Relaxed structures: Ag on AlGaSb2(110)

The contact is strained to fit the semiconductor's face, in one or more orientations, and the learned potential PET-MAD chose the terminations. DFT then relaxed each cell, with the semiconductor's middle held.

A periodic cell with two interfaces (Ag66Al21Ga18Sb39), relaxed in r2SCAN:
144
Lattice="4.3582 6.1521 0 -8.7165 6.1521 0 0.9387 2.8315 42.6678" pbc="T T T"
Ga -4.358 6.152 1.09
Ga 0 6.152 1.09
Sb -6.537 7.684 1.09
Sb -2.179 7.684 1.09
Sb 2.179 7.684 1.09
Ga -4.358 12.304 1.09
Al -2.179 3.076 3.269
Sb -4.358 4.62 3.269
Sb 0 4.62 3.269
Al -6.537 9.228 3.269
Al -2.179 9.228 3.269
Sb -4.358 10.772 3.269
Ga -4.358 6.152 5.448
Ga 0 6.152 5.448
Sb -6.537 7.684 5.448
Sb -2.179 7.684 5.448
Sb 2.179 7.684 5.448
Ga -4.358 12.304 5.448
Al -2.184 3.079 7.636
Sb -4.37 4.612 7.618
Sb 0.001 4.613 7.608
Al -6.534 9.218 7.65
Al -2.193 9.222 7.639
Sb -4.36 10.771 7.616
Ga -0.013 6.225 9.704
Ga -4.375 6.156 9.774
Sb -2.216 7.686 9.833
Sb 2.19 7.676 9.812
Ga -4.343 12.332 9.759
Sb -6.535 7.697 9.855
Sb -0.036 4.67 11.849
Sb -4.359 4.533 11.909
Sb -4.363 10.798 11.942
Al -2.131 2.983 12.044
Al -2.209 9.067 12.132
Al -6.597 9.209 12.08
Ag -2.894 7.141 14.127
Ag -3.722 12.649 14.134
Ag 0.239 3.097 14.31
Ag 2.592 4.88 14.318
Ag -0.129 5.997 14.285
Ag 2.205 7.686 14.26
Ag -0.58 8.756 14.329
Ag -2.537 4.339 14.37
Ag -5.259 5.49 14.361
Ag -5.773 8.205 14.36
Ag -3.31 9.858 14.476
Ag 3.339 6.42 16.639
Ag -1.414 3.068 16.691
Ag 0.964 4.738 16.672
Ag -1.814 5.869 16.661
Ag -4.556 6.998 16.675
Ag 0.566 7.529 16.67
Ag -7.399 8.078 16.692
Ag -2.2 8.652 16.733
Ag -5.008 9.781 16.739
Ag 0.156 10.334 16.715
Ag -2.586 11.473 16.69
Ag -0.317 1.815 19.038
Ag 1.685 6.288 19.048
Ag -0.693 4.623 19.056
Ag -3.463 5.74 19.069
Ag -6.231 6.859 19.052
Ag -1.092 7.413 19.056
Ag -3.861 8.538 19.067
Ag 1.285 9.09 19.057
Ag -6.65 9.647 19.072
Ag -1.489 10.218 19.093
Ag -4.256 11.337 19.064
Ag 0.411 3.371 21.437
Ag -2.342 4.495 21.445
Ag 2.801 5.049 21.438
Ag -5.124 5.622 21.448
Ag 0.026 6.178 21.422
Ag -2.739 7.302 21.432
Ag 2.399 7.849 21.408
Ag -5.511 8.418 21.431
Ag -0.37 8.978 21.448
Ag -3.524 12.895 21.404
Ag -3.142 10.09 21.463
Ag 3.561 6.637 23.742
Ag -1.252 3.259 23.821
Ag 1.13 4.919 23.784
Ag -1.63 6.084 23.791
Ag -4.37 7.186 23.797
Ag 0.756 7.743 23.791
Ag -7.132 8.32 23.79
Ag -2.003 8.879 23.839
Ag -4.795 9.971 23.849
Ag 0.374 10.53 23.835
Ag -2.432 11.662 23.797
Ag 1.922 6.45 26.022
Ag -6.023 7.096 26.093
Ag 4.297 8.248 26.093
Ag -0.566 4.815 26.162
Ag -3.257 5.867 26.209
Ag -0.908 7.638 26.168
Ag -3.643 8.758 26.188
Ag -1.301 10.448 26.243
Ag -4.075 11.516 26.183
Ag 1.468 9.248 26.308
Ag -6.418 9.887 26.396
Al 3.09 5.78 28.369
Al -1.292 5.911 28.429
Al -1.182 11.971 28.431
Sb -3.403 13.561 28.548
Sb -3.447 7.508 28.65
Sb 0.928 7.489 28.551
Sb -1.228 4.382 30.634
Ga 0.937 2.848 30.709
Ga 0.961 9.027 30.731
Sb -5.623 10.537 30.659
Sb -1.229 10.517 30.669
Ga -3.431 9.065 30.795
Al -1.231 5.915 32.83
Al 3.112 5.919 32.85
Al -1.239 12.075 32.845
Sb -3.414 7.458 32.891
Sb 0.943 7.467 32.874
Sb -3.422 13.611 32.868
Ga 0.938 2.834 35.046
Sb -1.236 4.376 35.025
Ga 0.941 8.992 35.05
Sb -5.598 10.522 35.031
Sb -1.237 10.528 35.03
Ga -3.416 8.992 35.058
Al -1.24 5.908 37.22
Al 3.118 5.908 37.22
Sb -3.42 7.452 37.22
Sb 0.939 7.452 37.22
Al -1.24 12.06 37.22
Sb -3.42 13.604 37.22
Ga 0.939 2.831 39.399
Sb -1.24 4.363 39.399
Ga -3.42 8.984 39.399
Ga 0.939 8.984 39.399
Sb -5.599 10.516 39.399
Sb -1.24 10.516 39.399
Al -1.24 5.908 41.578
Al 3.118 5.908 41.578
Sb -3.42 7.452 41.578
Sb 0.939 7.452 41.578
Al -1.24 12.06 41.578
Sb -3.42 13.604 41.578

A periodic cell with two interfaces (Ag90Al28Ga24Sb52), relaxed in r2SCAN:
194
Lattice="-8.7165 0 0 -4.3582 -12.3042 0 1.9399 4.7197 42.8726" pbc="T T T"
Sb -10.896 -10.772 1.09
Sb -6.537 -10.772 1.09
Ga -8.716 -6.152 1.09
Ga -4.358 -6.152 1.09
Sb -6.537 -4.62 1.09
Sb -2.179 -4.62 1.09
Ga -4.358 0 1.09
Ga 0 0 1.09
Al -10.896 -9.228 3.269
Al -6.537 -9.228 3.269
Sb -8.717 -7.684 3.269
Sb -4.358 -7.684 3.269
Al -6.537 -3.076 3.269
Al -2.179 -3.076 3.269
Sb -8.717 -1.532 3.269
Sb -4.358 -1.532 3.269
Sb -10.896 -10.772 5.448
Sb -6.537 -10.772 5.448
Ga -8.717 -6.152 5.448
Ga -4.358 -6.152 5.448
Sb -6.537 -4.62 5.448
Sb -2.179 -4.62 5.448
Ga -4.358 0 5.448
Ga 0 0 5.448
Al -10.899 -9.204 7.63
Al -6.554 -9.192 7.605
Sb -8.725 -7.657 7.642
Sb -4.37 -7.665 7.622
Sb -8.712 -1.598 7.561
Sb -4.364 -1.566 7.624
Al -6.536 -3.13 7.676
Al -2.182 -3.114 7.656
Ga -0.012 0.031 9.611
Sb -6.527 -10.774 9.738
Ga -4.364 0.046 9.731
Sb -10.923 -10.781 9.789
Ga -4.385 -6.089 9.767
Ga -8.717 -6.226 9.906
Sb -2.164 -4.658 9.863
Sb -6.586 -4.607 9.941
Sb -8.838 -1.412 11.825
Sb -4.332 -7.67 11.92
Sb -4.353 -1.461 11.941
Sb -8.677 -7.989 11.986
Al -11.019 -9.464 12.112
Al -6.347 -9.487 12.061
Al -2.203 -3.154 12.071
Al -6.635 -2.989 12.12
Ag -1.242 0.555 13.807
Ag -4.145 0.487 14.139
Ag -7.034 0.572 14.052
Ag -4.116 -4.378 14.21
Ag -5.6 -6.827 14.344
Ag -2.696 -6.845 14.289
Ag -9.981 -4.376 14.276
Ag -7.032 -4.384 14.325
Ag -4.152 -9.39 14.379
Ag -8.507 -6.795 14.431
Ag -2.655 -1.916 14.441
Ag -9.944 -9.367 14.488
Ag -7.04 -9.423 14.527
Ag -8.483 -1.893 14.523
Ag -5.634 -1.94 14.473
Ag -4.134 -7.622 16.718
Ag -5.578 -5.151 16.708
Ag -2.692 -5.161 16.693
Ag -8.505 -5.133 16.733
Ag -8.5 -0.183 16.699
Ag -5.602 -0.194 16.68
Ag -2.674 -0.188 16.661
Ag -11.418 -10.078 16.784
Ag -8.501 -10.085 16.83
Ag -5.574 -10.078 16.812
Ag -9.969 -7.602 16.76
Ag -7.035 -7.6 16.764
Ag -7.041 -2.677 16.818
Ag -4.13 -2.69 16.789
Ag -1.243 -2.679 16.801
Ag -9.948 -5.93 19.143
Ag -7.033 -5.923 19.142
Ag -4.13 -5.941 19.123
Ag -5.586 -3.475 19.149
Ag -7.035 -0.992 19.139
Ag -4.128 -0.993 19.122
Ag -1.232 -0.99 19.134
Ag -11.396 -8.396 19.155
Ag -8.492 -8.382 19.159
Ag -5.584 -8.387 19.155
Ag -8.492 -3.468 19.151
Ag -2.677 -3.484 19.15
Ag -5.591 1.436 19.171
Ag -2.676 1.439 19.188
Ag 0.228 1.434 19.171
Ag -9.925 -9.181 21.542
Ag -7.028 -9.175 21.543
Ag -4.124 -9.189 21.534
Ag -5.572 -6.72 21.545
Ag -2.668 -6.731 21.549
Ag -9.93 -4.262 21.533
Ag -7.03 -4.251 21.532
Ag -4.124 -4.268 21.521
Ag -8.479 -1.781 21.517
Ag -5.573 -1.782 21.511
Ag -2.666 -1.781 21.513
Ag -8.48 -6.713 21.554
Ag -7.028 0.659 21.583
Ag -4.125 0.664 21.602
Ag -1.218 0.662 21.61
Ag -4.114 -7.481 23.946
Ag -8.451 -5.011 23.944
Ag -5.576 -5.023 23.921
Ag -2.646 -5.027 23.918
Ag -7.01 -2.543 23.892
Ag -4.112 -2.532 23.854
Ag -1.188 -2.539 23.865
Ag -7.007 2.364 23.902
Ag -1.214 2.38 23.936
Ag -9.896 -7.472 23.961
Ag -7.013 -7.46 23.97
Ag -8.465 -0.145 24.01
Ag -5.561 -0.124 24.014
Ag -4.084 2.386 23.953
Ag -2.647 -0.125 24.057
Ag -2.655 -3.207 26.137
Ag -5.506 -3.277 26.186
Ag -8.498 -3.249 26.215
Ag 0.261 1.55 26.207
Ag -5.562 1.596 26.248
Ag -11.359 -8.165 26.278
Ag -4.118 -5.746 26.332
Ag -8.447 -8.198 26.404
Ag -5.55 -8.194 26.352
Ag -9.881 -5.731 26.387
Ag -2.633 1.576 26.364
Ag -7.03 -5.727 26.468
Ag -7.005 -0.875 26.53
Ag -4.112 -0.775 26.657
Ag -1.18 -0.786 26.926
Al -4.515 -4.381 28.546
Al -8.912 -4.541 28.596
Al -4.487 1.478 28.614
Sb -6.778 -2.831 28.731
Al -0.438 1.455 28.665
Sb -6.823 2.947 28.734
Sb -6.81 -9.035 28.795
Sb -2.294 -2.822 28.848
Sb -4.557 -5.994 30.741
Ga -11.139 -7.609 30.798
Sb -8.971 -6.044 30.818
Sb -4.568 0.109 30.903
Ga -6.754 -7.478 30.952
Ga -6.774 -1.361 30.96
Sb -0.259 0.115 30.955
Ga -2.411 -1.398 31.077
Al -8.953 -4.525 33.035
Al -4.592 -4.54 33.012
Sb -6.768 3.237 33.048
Sb -6.769 -2.984 33.06
Sb -2.42 -3.006 33.146
Al -4.59 1.695 33.052
Al -0.221 1.695 33.091
Sb -2.402 3.23 33.081
Ga -11.131 -7.572 35.248
Sb -8.95 -6.047 35.239
Sb -4.597 -6.047 35.231
Ga -6.768 -1.439 35.239
Sb -4.599 0.116 35.227
Sb -0.229 0.104 35.243
Ga -6.773 -7.571 35.264
Ga -2.419 -1.414 35.27
Al -8.956 -4.508 37.425
Al -4.597 -4.508 37.425
Sb -6.777 -2.964 37.425
Sb -2.418 -2.964 37.425
Al -4.597 1.644 37.425
Al -0.239 1.644 37.425
Sb -6.777 3.188 37.425
Sb -2.418 3.188 37.425
Ga -11.135 -7.585 39.604
Ga -6.776 -7.585 39.604
Sb -8.956 -6.053 39.604
Sb -4.597 -6.053 39.604
Ga -6.777 -1.432 39.604
Ga -2.418 -1.432 39.604
Sb -4.597 0.099 39.604
Sb -0.239 0.099 39.604
Al -8.956 -4.508 41.783
Al -4.597 -4.508 41.783
Sb -6.777 -2.964 41.783
Sb -2.418 -2.964 41.783
Al -4.597 1.644 41.783
Al -0.239 1.644 41.783
Sb -6.777 3.188 41.783
Sb -2.418 3.188 41.783

A periodic cell with two interfaces (Ag66Al21Ga18Sb39), relaxed in r2SCAN:
144
Lattice="4.3582 6.1521 0 -8.7165 6.1521 0 -1.9067 4.399 42.7351" pbc="T T T"
Ga -4.358 6.152 1.09
Ga 0 6.152 1.09
Sb -6.537 7.684 1.09
Sb -2.179 7.684 1.09
Sb 2.179 7.684 1.09
Ga -4.358 12.304 1.09
Al -2.179 3.076 3.269
Sb -4.358 4.62 3.269
Sb 0 4.62 3.269
Al -6.537 9.228 3.269
Al -2.179 9.228 3.269
Sb -4.358 10.772 3.269
Ga -4.358 6.152 5.448
Ga 0 6.152 5.448
Sb -6.537 7.684 5.448
Sb -2.179 7.684 5.448
Sb 2.179 7.684 5.448
Ga -4.358 12.304 5.448
Al -2.187 3.049 7.648
Sb -4.348 4.615 7.624
Sb -0.015 4.602 7.608
Al -6.541 9.226 7.63
Sb -4.356 10.762 7.616
Al -2.173 9.222 7.651
Ga -0.034 6.149 9.753
Ga -4.333 6.191 9.758
Sb 2.149 7.637 9.828
Sb -6.528 7.661 9.795
Ga -4.355 12.322 9.758
Sb -2.169 7.713 9.872
Sb -0.044 4.513 11.855
Sb -4.349 10.786 11.949
Sb -4.322 4.673 11.962
Al -6.527 9.178 11.978
Al -2.212 2.921 12.082
Al -2.14 9.144 12.166
Ag -0.516 2.221 14.243
Ag -4.493 6.594 14.181
Ag -1.711 7.266 14.215
Ag -2.931 12.243 14.219
Ag 1.132 7.813 14.273
Ag -5.675 11.706 14.327
Ag -2.487 4.479 14.383
Ag -3.708 9.339 14.423
Ag 0.263 5.127 14.469
Ag -6.475 8.774 14.484
Ag -0.941 9.969 14.502
Ag -2.053 2.826 16.712
Ag -4.047 5.029 16.743
Ag -1.289 5.63 16.742
Ag 1.524 6.177 16.727
Ag -5.994 7.215 16.721
Ag -3.25 7.798 16.709
Ag -0.451 8.358 16.745
Ag -8.02 9.54 16.743
Ag -5.252 10.096 16.736
Ag -4.42 12.906 16.678
Ag -2.49 10.649 16.754
Ag -0.833 4.009 19.113
Ag -5.576 5.679 19.11
Ag -2.806 6.242 19.112
Ag -0.027 6.791 19.104
Ag 2.743 7.363 19.081
Ag -7.558 7.925 19.074
Ag -4.79 8.472 19.087
Ag -2.022 9.025 19.091
Ag 0.76 9.589 19.104
Ag -6.779 10.723 19.108
Ag -4.005 11.287 19.088
Ag -2.768 12.49 21.439
Ag -2.385 4.636 21.494
Ag 0.398 5.207 21.471
Ag -4.332 6.873 21.479
Ag -1.564 7.438 21.477
Ag 1.202 7.993 21.47
Ag -9.106 8.565 21.46
Ag -6.335 9.133 21.458
Ag -3.565 9.685 21.453
Ag -0.794 10.24 21.46
Ag -5.532 11.914 21.46
Ag -1.143 5.851 23.84
Ag 1.68 6.396 23.817
Ag -5.847 7.557 23.792
Ag -3.071 8.118 23.815
Ag -0.3 8.676 23.821
Ag -7.868 9.817 23.84
Ag -2.329 10.968 23.801
Ag -4.285 13.146 23.808
Ag -1.903 3.054 23.873
Ag -3.906 5.292 23.887
Ag -5.081 10.361 23.857
Ag 0.134 6.97 26.096
Ag -7.426 8.166 26.066
Ag -4.6 8.804 26.136
Ag -1.864 9.481 26.05
Ag -5.833 13.653 26.206
Ag -0.723 4.284 26.284
Ag -5.362 6.018 26.319
Ag -2.646 6.54 26.272
Ag 0.901 9.864 26.276
Ag -3.833 11.618 26.343
Ag -6.627 10.934 26.353
Al -4.094 13.543 28.414
Al -4.102 7.37 28.459
Al 0.371 7.505 28.566
Sb -6.262 9.075 28.579
Sb 2.513 9.137 28.641
Sb -1.906 8.94 28.694
Sb -4.108 5.931 30.722
Sb 0.326 5.962 30.746
Sb -4.067 12.103 30.691
Ga -1.88 4.496 30.828
Ga -6.234 10.583 30.795
Ga -1.913 10.559 30.799
Al -4.085 7.471 32.911
Al 0.291 7.503 32.924
Sb -6.252 9.023 32.937
Sb 2.471 9.047 32.942
Al -4.078 13.638 32.891
Sb -1.909 9.018 32.951
Ga -1.896 4.41 35.123
Sb -4.083 5.932 35.101
Ga -6.259 10.556 35.114
Ga -1.908 10.555 35.119
Sb -8.433 12.096 35.101
Sb -4.081 12.096 35.088
Al -4.086 7.475 37.287
Al 0.272 7.475 37.287
Sb -6.265 9.019 37.287
Sb -1.907 9.019 37.287
Al -4.086 13.627 37.287
Sb -6.265 15.171 37.287
Ga -1.907 4.399 39.466
Sb -4.086 5.931 39.466
Ga -6.265 10.551 39.466
Ga -1.907 10.551 39.466
Sb -8.444 12.083 39.466
Sb -4.086 12.083 39.466
Al -4.086 7.475 41.646
Al 0.272 7.475 41.646
Sb -6.265 9.019 41.646
Sb -1.907 9.019 41.646
Al -4.086 13.627 41.646
Sb -6.265 15.171 41.646

A periodic cell with two interfaces (Ag81Al24Ga24Sb52), relaxed in r2SCAN:
181
Lattice="8.7165 0 0 0 12.3042 0 4.308 4.0673 40.3608" pbc="T T T"
Sb 2.179 1.532 1.09
Sb 6.537 1.532 1.09
Ga 4.358 6.152 1.09
Ga 8.716 6.152 1.09
Sb 2.179 7.684 1.09
Sb 6.537 7.684 1.09
Ga 4.358 12.304 1.09
Ga 8.716 12.304 1.09
Al 2.179 3.076 3.269
Al 6.537 3.076 3.269
Sb 4.358 4.62 3.269
Sb 8.716 4.62 3.269
Al 2.179 9.228 3.269
Al 6.537 9.228 3.269
Sb 4.358 10.772 3.269
Sb 8.716 10.772 3.269
Sb 2.179 1.532 5.448
Sb 6.537 1.532 5.448
Ga 4.358 6.152 5.448
Ga 8.716 6.152 5.448
Sb 2.179 7.684 5.448
Sb 6.537 7.684 5.448
Ga 4.358 12.304 5.448
Ga 8.716 12.304 5.448
Sb 8.741 10.712 7.549
Al 2.175 3.146 7.589
Al 6.532 9.244 7.576
Sb 4.326 10.715 7.551
Al 6.534 3.069 7.672
Sb 4.371 4.659 7.684
Sb 8.696 4.66 7.684
Al 2.176 9.133 7.716
Ga 4.349 12.31 9.646
Ga 8.715 12.308 9.642
Sb 2.172 1.561 9.723
Sb 6.529 7.73 9.754
Sb 6.533 1.522 9.882
Ga 4.29 6.253 9.862
Ga 8.771 6.255 9.861
Sb 2.172 7.832 10.079
Al 6.521 9.685 11.588
Sb 4.051 10.683 11.806
Sb 8.993 10.684 11.807
Ag 3.577 2.517 11.977
Ag 9.448 2.514 11.966
Ag 6.517 2.978 12.199
Sb 4.595 5.114 12.32
Sb 8.442 5.117 12.315
Ag 2.156 8.528 12.999
Ag 5.061 8.312 13.335
Ag 7.968 8.309 13.336
Ag 2.15 12.625 13.307
Ag 7.918 12.766 13.348
Al 2.157 4.384 13.45
Ag 5.098 12.767 13.357
Ag 6.509 6.172 14.53
Ag 3.575 6.393 14.687
Ag 9.442 6.388 14.689
Ag 3.613 10.505 14.714
Ag 6.509 10.505 14.658
Ag 9.402 10.505 14.714
Ag 3.582 2.37 14.813
Ag 9.426 2.374 14.806
Ag 6.506 2.362 14.907
Ag 2.147 8.45 16.039
Ag 5.069 8.417 16.149
Ag 7.94 8.415 16.148
Ag 2.148 4.373 16.21
Ag 5.046 4.372 16.237
Ag 7.963 4.371 16.238
Ag 2.146 12.544 16.225
Ag 5.046 12.547 16.218
Ag 7.961 12.548 16.215
Ag 3.584 6.428 17.619
Ag 6.503 6.402 17.583
Ag 9.421 6.428 17.618
Ag 3.591 10.48 17.605
Ag 6.502 10.503 17.599
Ag 9.412 10.48 17.604
Ag 3.602 2.285 17.699
Ag 6.501 2.285 17.723
Ag 9.402 2.285 17.695
Ag 2.142 8.464 19.04
Ag 5.054 8.464 19.038
Ag 7.946 8.464 19.038
Ag 2.141 4.338 19.094
Ag 5.045 4.342 19.113
Ag 7.954 4.341 19.114
Ag 2.141 12.532 19.138
Ag 5.054 12.524 19.12
Ag 7.945 12.525 19.118
Ag 3.599 6.4 20.511
Ag 6.498 6.407 20.501
Ag 9.397 6.399 20.511
Ag 3.59 10.503 20.539
Ag 9.405 10.503 20.538
Ag 3.581 2.244 20.601
Ag 9.414 2.244 20.6
Ag 6.498 2.253 20.611
Ag 6.498 10.474 20.574
Ag 5.04 8.459 21.944
Ag 7.954 8.459 21.945
Ag 10.855 8.464 21.927
Ag 5.041 4.317 21.962
Ag 7.953 4.317 21.962
Ag 10.855 4.335 21.977
Ag 5.063 12.467 22.03
Ag 7.931 12.467 22.029
Ag 10.855 12.49 22.161
Ag 6.496 6.454 23.333
Ag 3.581 6.449 23.371
Ag 9.411 6.447 23.37
Ag 3.588 10.451 23.488
Ag 9.403 10.451 23.489
Ag 3.597 14.562 23.464
Ag 6.495 14.57 23.526
Ag 9.394 14.563 23.463
Ag 6.496 10.236 23.672
Ag 5.088 4.518 24.809
Ag 7.902 4.517 24.81
Ag 5.051 12.382 24.842
Ag 7.94 12.384 24.841
Ag 10.853 4.377 24.86
Ag 10.853 8.484 24.876
Ag 10.854 12.535 25.168
Al 6.492 6.962 25.923
Sb 4.662 9.072 25.872
Sb 8.326 9.07 25.871
Ag 3.585 6.475 26.245
Ag 9.403 6.476 26.243
Sb 8.951 14.75 26.365
Sb 4.04 14.751 26.364
Al 6.495 13.729 26.61
Sb 10.85 11.839 28.051
Sb 6.49 5.632 28.326
Ga 4.274 10.279 28.288
Ga 8.709 10.28 28.287
Sb 6.492 11.788 28.445
Ga 4.31 4.065 28.521
Ga 8.67 4.065 28.52
Sb 10.849 5.616 28.487
Al 10.849 13.215 30.401
Al 6.49 7.178 30.523
Sb 4.32 8.735 30.493
Sb 8.659 8.735 30.492
Al 10.848 7.224 30.593
Al 6.49 13.289 30.644
Sb 4.296 14.793 30.638
Sb 8.685 14.793 30.637
Sb 6.489 5.613 32.708
Sb 10.847 5.623 32.735
Ga 4.295 10.214 32.718
Ga 8.682 10.213 32.717
Sb 10.847 11.763 32.683
Ga 4.301 4.087 32.758
Ga 8.676 4.087 32.758
Sb 6.489 11.716 32.778
Al 6.487 7.143 34.913
Al 10.845 7.143 34.913
Sb 4.308 8.688 34.913
Sb 8.666 8.688 34.913
Al 6.487 13.296 34.913
Al 10.845 13.296 34.913
Sb 4.308 14.84 34.913
Sb 8.666 14.84 34.913
Ga 4.308 4.067 37.092
Ga 8.666 4.067 37.092
Sb 6.487 5.599 37.092
Sb 10.845 5.599 37.092
Ga 4.308 10.219 37.092
Ga 8.666 10.219 37.092
Sb 6.487 11.751 37.092
Sb 10.845 11.751 37.092
Al 6.487 7.143 39.271
Al 10.845 7.143 39.271
Sb 4.308 8.688 39.271
Sb 8.666 8.688 39.271
Al 6.487 13.296 39.271
Al 10.845 13.296 39.271
Sb 4.308 14.84 39.271
Sb 8.666 14.84 39.271
